Relaxed structures: Os(0001) on C-ended W2C(110) (ζ-Fe2N structure)

The metal film is strained to fit the substrate, and the learned potential PET-MAD placed it. DFT then relaxed the substrate's upper half and the film's two nearest planes, with the rest of the film rigid.

The substrate's slab alone (36 C and 72 W atoms), relaxed in r2SCAN+rVV10:
108
Lattice="7.6788 -5.1952 0 7.6788 10.3903 0 0 0 29.7152" pbc="T T F"
C 7.039 -3.735 5.5
C 3.2 1.137 5.501
C 10.879 1.137 5.501
C 7.039 1.46 5.5
C 10.879 6.332 5.501
C 7.039 6.655 5.5
W 9.094 -3.071 5.757
W 5.256 0.473 5.756
W 9.094 2.124 5.757
W 5.256 5.668 5.756
W 12.934 5.668 5.756
W 9.094 7.319 5.757
W 6.268 -2.126 6.525
W 2.428 -0.471 6.526
W 10.107 -0.471 6.526
W 6.268 3.07 6.525
W 10.107 4.724 6.526
W 6.268 8.265 6.525
W 7.689 -4.768 7.279
W 7.689 0.428 7.279
W 3.85 2.17 7.279
W 11.529 2.17 7.279
W 7.689 5.623 7.279
W 11.529 7.365 7.279
W 8.781 -2.272 8.242
W 4.942 -0.327 8.243
W 8.781 2.923 8.242
W 4.942 4.869 8.243
W 12.62 4.869 8.243
W 8.781 8.118 8.242
C 3.019 -1.313 8.284
C 6.859 -1.285 8.284
C 3.019 3.883 8.284
C 6.859 3.91 8.284
C 10.698 3.883 8.284
C 6.859 9.105 8.284
W 6.082 -3.032 9.182
W 2.243 0.434 9.183
W 9.921 0.434 9.183
W 6.082 2.163 9.182
W 9.921 5.629 9.183
W 6.082 7.358 9.182
W 3.537 -2.176 10.085
W 7.377 -0.422 10.085
W 3.537 3.019 10.085
W 11.216 3.019 10.085
W 7.377 4.774 10.085
W 7.377 9.969 10.085
C 6.631 -3.898 11.03
W 8.543 -3.04 11.024
W 4.703 0.443 11.025
C 2.792 1.301 11.031
C 6.631 1.297 11.03
C 10.47 1.301 11.031
W 8.543 2.155 11.024
W 4.703 5.638 11.025
W 12.382 5.638 11.025
C 6.631 6.492 11.03
C 10.47 6.496 11.031
W 8.543 7.35 11.024
W 5.872 -2.19 12.015
C 3.964 -1.269 11.957
C 7.805 -1.329 11.958
W 2.03 -0.405 12.017
W 9.709 -0.405 12.017
W 5.872 3.005 12.015
W 13.55 3.005 12.015
C 3.964 3.926 11.957
C 7.805 3.866 11.958
C 11.643 3.926 11.957
W 9.709 4.79 12.017
C 7.805 9.061 11.958
W 7.099 -4.775 12.894
W 7.099 0.42 12.894
W 3.263 2.179 12.895
W 10.941 2.179 12.895
W 7.099 5.616 12.894
W 10.941 7.374 12.895
W 8.217 -2.227 13.842
W 4.378 -0.371 13.842
W 8.217 2.968 13.842
W 4.378 4.824 13.842
W 12.057 4.824 13.842
W 8.217 8.163 13.842
W 5.568 -3.061 14.611
W 1.729 0.464 14.611
W 9.407 0.464 14.611
W 5.568 2.134 14.611
W 9.407 5.659 14.611
W 5.568 7.329 14.611
C 7.484 -3.904 14.903
C 3.646 1.307 14.904
C 7.484 1.291 14.903
C 11.325 1.307 14.904
C 7.484 6.486 14.903
C 11.325 6.502 14.904
W 3.032 -2.019 15.45
W 6.872 -0.579 15.449
W 3.032 3.176 15.45
W 10.71 3.176 15.45
W 6.872 4.617 15.449
W 14.551 4.617 15.449
C 4.973 -1.384 15.751
C 8.812 -1.213 15.752
C 4.973 3.811 15.751
C 12.652 3.811 15.751
C 8.812 3.982 15.752
C 8.812 9.177 15.752

The strained film alone (76 Os atoms), relaxed in r2SCAN+rVV10:
76
Lattice="7.6788 -5.1952 0 7.6788 10.3903 0 0 0 29.7152" pbc="T T F"
Os 7.573 -3.964 18.024
Os 5.148 -3.144 18.024
Os 9.594 -2.05 18.024
Os 7.169 -1.23 18.024
Os 4.744 -0.41 18.024
Os 2.319 0.41 18.024
Os 9.19 0.684 18.024
Os 6.765 1.504 18.024
Os 4.34 2.324 18.024
Os 11.211 2.598 18.024
Os 8.786 3.418 18.024
Os 6.361 4.238 18.024
Os 13.231 4.512 18.024
Os 3.936 5.059 18.024
Os 10.806 5.332 18.024
Os 8.382 6.152 18.024
Os 5.957 6.973 18.024
Os 10.402 8.066 18.024
Os 7.977 8.887 18.024
Os 6.646 -2.728 20.127
Os 4.221 -1.908 20.127
Os 1.796 -1.087 20.127
Os 8.667 -0.814 20.127
Os 6.242 0.006 20.127
Os 3.817 0.827 20.127
Os 10.687 1.1 20.127
Os 1.392 1.647 20.127
Os 8.262 1.92 20.127
Os 5.838 2.741 20.127
Os 12.708 3.014 20.127
Os 3.413 3.561 20.127
Os 10.283 3.834 20.127
Os 7.858 4.655 20.127
Os 14.729 4.928 20.127
Os 5.433 5.475 20.127
Os 12.304 5.748 20.127
Os 9.879 6.569 20.127
Os 7.454 7.389 20.127
Os 7.583 -3.955 22.291
Os 5.158 -3.134 22.291
Os 9.603 -2.041 22.291
Os 7.178 -1.22 22.291
Os 4.754 -0.4 22.291
Os 2.329 0.42 22.291
Os 9.199 0.694 22.291
Os 6.774 1.514 22.291
Os 4.349 2.334 22.291
Os 11.22 2.608 22.291
Os 8.795 3.428 22.291
Os 6.37 4.248 22.291
Os 13.241 4.522 22.291
Os 3.945 5.069 22.291
Os 10.816 5.342 22.291
Os 8.391 6.162 22.291
Os 5.966 6.983 22.291
Os 10.412 8.076 22.291
Os 7.987 8.897 22.291
Os 6.64 -2.77 24.447
Os 4.215 -1.949 24.447
Os 1.79 -1.129 24.447
Os 8.66 -0.856 24.447
Os 6.235 -0.035 24.447
Os 3.811 0.785 24.447
Os 10.681 1.058 24.447
Os 1.386 1.605 24.447
Os 8.256 1.879 24.447
Os 5.831 2.699 24.447
Os 12.702 2.972 24.447
Os 3.406 3.519 24.447
Os 10.277 3.793 24.447
Os 7.852 4.613 24.447
Os 14.723 4.886 24.447
Os 5.427 5.433 24.447
Os 12.298 5.707 24.447
Os 9.873 6.527 24.447
Os 7.448 7.347 24.447
